Relaxed structures from a DFT study of a free-standing (010) film of 8 cation layers cut from polar orthorhombic (Pca21) Hf0.5Zr0.5O2; polar axis c, Hf and Zr in alternate planes, with 2 H2O taken up on each face per 27 Å² cell

They can include metastable forms, forms that only their symmetry keeps from distorting, and reference structures, such as a clean host or a free molecule. Many lattices were held, and may come from another functional. Learned potentials proposed many of the starting structures, and made any amorphous part.

A film (8 H, 8 Hf, 36 O and 8 Zr atoms), relaxed in r2SCAN+rVV10:
60
Lattice="5.0614 0 0 -0.0189 5.2481 0 0 0 35.7" pbc="T T F"
H 3.19 3.705 6.992
H 0.716 4.165 6.99
O 3.998 3.257 7.307
O 1.498 4.619 7.348
H 4.085 0.37 7.4
H 1.556 2.14 7.36
O 4.276 0.611 8.31
O 1.72 1.987 8.294
Zr 3.706 2.489 9.137
Hf 1.175 0.146 9.166
O 5.016 3.864 10.09
O 2.469 4.02 10.088
O 2.458 1.292 10.519
O 5.005 1.346 10.516
Hf 1.222 2.793 11.46
Zr 3.742 5.095 11.469
O 3.086 3.278 12.416
O 0.563 4.554 12.444
O 3.098 0.657 13.207
O 0.576 1.927 13.181
Hf 1.242 0.175 14.166
Zr 3.766 2.463 14.155
O 5.036 3.863 15.127
O 2.487 4.021 15.127
O 5.044 1.237 15.533
O 2.495 1.398 15.535
Hf 1.23 2.798 16.495
Zr 3.755 5.088 16.508
O 3.068 3.292 17.47
O 0.545 4.538 17.499
O 3.077 0.668 18.228
O 0.554 1.914 18.2
Hf 1.239 0.175 19.204
Zr 3.764 2.464 19.191
O 5.034 3.862 20.165
O 2.485 4.023 20.164
O 5.045 1.24 20.571
O 2.496 1.397 20.571
Hf 1.232 2.8 21.532
Zr 3.755 5.088 21.544
O 3.087 3.282 22.491
O 0.565 4.552 22.518
O 3.094 0.655 23.283
O 0.571 1.931 23.254
Hf 1.23 0.171 24.238
Zr 3.751 2.472 24.229
O 2.447 3.918 25.18
O 4.995 3.972 25.182
O 5.024 1.242 25.608
O 2.478 1.398 25.61
Hf 1.165 2.772 26.533
Zr 3.695 5.115 26.56
O 4.265 3.238 27.388
O 1.709 4.613 27.404
H 4.074 2.996 28.298
H 1.545 4.766 28.338
O 4.006 0.636 28.39
O 1.506 1.999 28.352
H 3.198 1.083 28.706
H 0.725 1.545 28.71

A film (8 H, 8 Hf, 36 O and 8 Zr atoms), relaxed in r2SCAN+rVV10:
60
Lattice="5.0614 0 0 -0.0189 5.2481 0 0 0 35.6" pbc="T T F"
H 2.605 3.671 6.984
H 0.108 4.237 6.984
H 3.287 0.475 7.227
H 0.768 2.128 7.203
O 3.483 3.306 7.212
O 0.972 4.604 7.243
O 0.637 1.984 8.144
O 3.159 0.659 8.162
Hf 1.241 0.168 9.048
Zr 3.754 2.52 9.026
O 5.038 3.915 9.988
O 2.489 4.018 9.996
O 5.035 1.292 10.398
O 2.487 1.393 10.401
Hf 1.231 2.813 11.36
Zr 3.758 5.119 11.37
O 3.076 3.31 12.333
O 0.553 4.563 12.359
O 3.088 0.686 13.096
O 0.566 1.937 13.069
Hf 1.247 0.193 14.068
Zr 3.77 2.484 14.056
O 5.042 3.878 15.034
O 2.493 4.044 15.034
O 5.051 1.253 15.434
O 2.502 1.421 15.435
Hf 1.237 2.817 16.4
Zr 3.761 5.107 16.412
O 3.071 3.312 17.377
O 0.549 4.556 17.404
O 3.08 0.688 18.131
O 0.557 1.932 18.103
Hf 1.244 0.194 19.108
Zr 3.768 2.483 19.097
O 5.039 3.88 20.071
O 2.49 4.043 20.069
O 5.05 1.259 20.476
O 2.5 1.417 20.476
Hf 1.237 2.82 21.438
Zr 3.76 5.108 21.449
O 3.091 3.303 22.398
O 0.57 4.574 22.424
O 3.099 0.677 23.188
O 0.576 1.953 23.16
Hf 1.235 0.193 24.143
Zr 3.756 2.495 24.136
O 2.452 3.941 25.086
O 5 3.996 25.089
O 5.03 1.266 25.515
O 2.482 1.421 25.517
Hf 1.17 2.796 26.439
Zr 3.7 5.14 26.467
O 4.27 3.262 27.294
O 1.714 4.638 27.31
H 4.08 3.021 28.205
H 1.551 4.788 28.245
O 4.01 0.661 28.297
O 1.511 2.025 28.259
H 3.201 1.109 28.611
H 0.73 1.569 28.616

A film (8 H, 8 Hf, 36 O and 8 Zr atoms), relaxed in r2SCAN+rVV10:
60
Lattice="5.0614 0 0 -0.0189 5.2481 0 0 0 35.5" pbc="T T F"
H 2.6 3.649 6.977
H 0.103 4.214 6.978
H 3.28 0.451 7.221
H 0.762 2.104 7.197
O 3.478 3.283 7.205
O 0.966 4.583 7.236
O 0.632 1.963 8.139
O 3.153 0.636 8.156
Hf 1.234 0.145 9.043
Zr 3.748 2.496 9.019
O 5.031 3.891 9.983
O 2.482 3.995 9.991
O 5.028 1.268 10.392
O 2.481 1.37 10.396
Hf 1.223 2.79 11.353
Zr 3.75 5.096 11.366
O 3.068 3.288 12.328
O 0.545 4.539 12.355
O 3.08 0.665 13.092
O 0.557 1.913 13.063
Hf 1.24 0.171 14.064
Zr 3.764 2.463 14.051
O 5.036 3.856 15.03
O 2.487 4.024 15.031
O 5.044 1.231 15.429
O 2.495 1.401 15.43
Hf 1.23 2.796 16.396
Zr 3.754 5.087 16.409
O 3.062 3.292 17.374
O 0.54 4.534 17.403
O 3.072 0.668 18.126
O 0.549 1.91 18.097
Hf 1.239 0.172 19.105
Zr 3.764 2.463 19.092
O 5.035 3.857 20.072
O 2.486 4.026 20.071
O 5.045 1.234 20.47
O 2.496 1.401 20.47
Hf 1.231 2.797 21.437
Zr 3.754 5.089 21.45
O 3.07 3.291 22.409
O 0.548 4.54 22.437
O 0.554 1.918 23.146
O 3.077 0.666 23.173
Hf 1.232 0.169 24.147
Zr 3.76 2.475 24.136
O 5.018 3.896 25.108
O 2.47 3.997 25.105
O 5.04 1.271 25.518
O 2.491 1.375 25.51
Hf 1.224 2.773 26.459
Zr 3.738 5.124 26.481
O 3.143 3.264 27.344
O 0.622 4.591 27.362
O 3.487 0.663 28.295
O 0.975 1.963 28.265
H 3.271 3.079 28.279
H 0.751 4.731 28.304
H 2.609 1.029 28.523
H 0.113 1.594 28.523
